Relaxed structures: H4NF

Shear strain was applied to H4NF between [110] and [001]. The strain is the decrease of the right angle between them, in hundredths of a radian. Only the atoms relaxed in the strained cells.

H4NF (P-43m), relaxed in HSE06 (our DFT code):
{"group": "P-43m", "cell": {"a": 3.289}, "sites": [["F", "1b", 0.5, 0.5, 0.5], ["H", "4e", 0.1815, 0.1815, 0.1815], ["N", "1a", 0, 0, 0]]}

H4NF (P-43m), relaxed in PBEsol (our DFT code):
{"group": "P-43m", "cell": {"a": 3.243}, "sites": [["F", "1b", 0.5, 0.5, 0.5], ["H", "4e", 0.1873, 0.1873, 0.1873], ["N", "1a", 0, 0, 0]]}

H4NF (P-43m), relaxed in LDA (GPAW):
{"group": "P-43m", "cell": {"a": 3.16}, "sites": [["F", "1b", 0.5, 0.5, 0.5], ["H", "4e", 0.1929, 0.1929, 0.1929], ["N", "1a", 0, 0, 0]]}

H4NF (P-43m), relaxed in SCAN0 (VASP):
{"group": "P-43m", "cell": {"a": 3.226}, "sites": [["F", "1b", 0.5, 0.5, 0.5], ["H", "4e", 0.1843, 0.1843, 0.1843], ["N", "1a", 0, 0, 0]]}

H4NF (P-43m), +1.5% shear strain between [110] and [001], relaxed in HSE06 (our DFT code):
{"group": "Cm", "cell": {"a": 4.652, "b": 4.652, "c": 3.29, "beta": 90.86}, "sites": [["F", "2a", 0.4984, 0, 0.5001], ["H", "2a", 0.183, 0, 0.1839], ["H", "2a", 0.32, 0.5, 0.1791], ["H", "4b", 0.4991, 0.3185, 0.8185], ["N", "2a", 0.0004, 0, 0]]}

H4NF (P-43m), +1.5% shear strain between [110] and [001], relaxed in PBEsol (our DFT code):
{"group": "Cm", "cell": {"a": 4.587, "b": 4.587, "c": 3.243, "beta": 90.86}, "sites": [["F", "2a", 0.499, 0, 0.5001], ["H", "2a", 0.1887, 0, 0.1898], ["H", "2a", 0.3142, 0.5, 0.1848], ["H", "4b", 0.499, 0.3127, 0.8127], ["N", "2a", 0.0002, 0, 0]]}

H4NF (P-43m), +1.5% shear strain between [110] and [001], relaxed in r2SCAN (our DFT code):
{"group": "Cm", "cell": {"a": 4.612, "b": 4.612, "c": 3.261, "beta": 90.86}, "sites": [["F", "2a", 0.4994, 0, 0.4999], ["H", "2a", 0.1847, 0, 0.1858], ["H", "2a", 0.3179, 0.5, 0.1811], ["H", "4b", 0.4989, 0.3166, 0.8166], ["N", "2a", 0.0001, 0, 0]]}

H4NF (P-43m), +1.5% shear strain between [110] and [001], relaxed in SCAN0 (VASP):
{"group": "Cm", "cell": {"a": 4.564, "b": 4.564, "c": 3.228, "beta": 90.86}, "sites": [["F", "2a", 0.4996, 0, 0.5001], ["H", "2a", 0.1856, 0, 0.1864], ["H", "2a", 0.317, 0.5, 0.182], ["H", "4b", 0.4989, 0.3157, 0.8157], ["N", "2a", 0.0001, 0, 0]]}

H4NF (P-43m), +3% shear strain between [110] and [001], relaxed in HSE06 (our DFT code):
{"group": "Cm", "cell": {"a": 4.653, "b": 4.652, "c": 3.29, "beta": 91.72}, "sites": [["F", "2a", 0.0031, 0.5, 0.4995], ["H", "2a", 0.1785, 0, 0.8234], ["H", "2a", 0.3154, 0.5, 0.8137], ["H", "4b", 0.0018, 0.1815, 0.1816], ["N", "2a", 0.4993, 0.5, 0.0001]]}

H4NF (P-43m), +3% shear strain between [110] and [001], relaxed in PBEsol (our DFT code):
{"group": "Cm", "cell": {"a": 4.587, "b": 4.587, "c": 3.244, "beta": 91.72}, "sites": [["F", "2a", 0.0021, 0.5, 0.4995], ["H", "2a", 0.1844, 0, 0.8178], ["H", "2a", 0.3098, 0.5, 0.8078], ["H", "4b", 0.0021, 0.1873, 0.1874], ["N", "2a", 0.4996, 0.5, 0.0001]]}

H4NF (P-43m), +3% shear strain between [110] and [001], relaxed in r2SCAN (our DFT code):
{"group": "Cm", "cell": {"a": 4.612, "b": 4.612, "c": 3.261, "beta": 91.72}, "sites": [["F", "2a", 0.0013, 0.5, 0.4999], ["H", "2a", 0.1809, 0, 0.8213], ["H", "2a", 0.3139, 0.5, 0.8119], ["H", "4b", 0.0021, 0.1834, 0.1834], ["N", "2a", 0.4997, 0.5, 0]]}

H4NF (P-43m), +3% shear strain between [110] and [001], relaxed in SCAN0 (VASP):
{"group": "Cm", "cell": {"a": 4.565, "b": 4.564, "c": 3.228, "beta": 91.72}, "sites": [["F", "2a", 0.0009, 0.5, 0.4995], ["H", "2a", 0.1818, 0, 0.8203], ["H", "2a", 0.3131, 0.5, 0.8113], ["H", "4b", 0.0022, 0.1843, 0.1844], ["N", "2a", 0.4998, 0.5, 0.0001]]}

H4NF (P-43m), +4.5% shear strain between [110] and [001], relaxed in HSE06 (our DFT code):
{"group": "Cm", "cell": {"a": 4.653, "b": 4.652, "c": 3.29, "beta": 92.58}, "sites": [["F", "2a", 0.0046, 0.5, 0.4987], ["H", "2a", 0.1772, 0, 0.826], ["H", "2a", 0.3139, 0.5, 0.8114], ["H", "4b", 0.0027, 0.1815, 0.1818], ["N", "2a", 0.499, 0.5, 0.0003]]}

H4NF (P-43m), +4.5% shear strain between [110] and [001], relaxed in PBEsol (our DFT code):
{"group": "Cm", "cell": {"a": 4.588, "b": 4.587, "c": 3.244, "beta": 92.58}, "sites": [["F", "2a", 0.003, 0.5, 0.4988], ["H", "2a", 0.1831, 0, 0.8204], ["H", "2a", 0.3083, 0.5, 0.8054], ["H", "4b", 0.0031, 0.1873, 0.1876], ["N", "2a", 0.4994, 0.5, 0.0003]]}

H4NF (P-43m), +4.5% shear strain between [110] and [001], relaxed in r2SCAN (our DFT code):
{"group": "Cm", "cell": {"a": 4.613, "b": 4.612, "c": 3.262, "beta": 92.58}, "sites": [["F", "2a", 0.002, 0.5, 0.4994], ["H", "2a", 0.1796, 0, 0.8238], ["H", "2a", 0.3125, 0.5, 0.8095], ["H", "4b", 0.0032, 0.1834, 0.1836], ["N", "2a", 0.4995, 0.5, 0.0001]]}

H4NF (P-43m), +4.5% shear strain between [110] and [001], relaxed in SCAN0 (VASP):
{"group": "Cm", "cell": {"a": 4.566, "b": 4.564, "c": 3.228, "beta": 92.58}, "sites": [["F", "2a", 0.0012, 0.5, 0.4991], ["H", "2a", 0.1807, 0, 0.8227], ["H", "2a", 0.3118, 0.5, 0.809], ["H", "4b", 0.0033, 0.1842, 0.1845], ["N", "2a", 0.4997, 0.5, 0.0002]]}
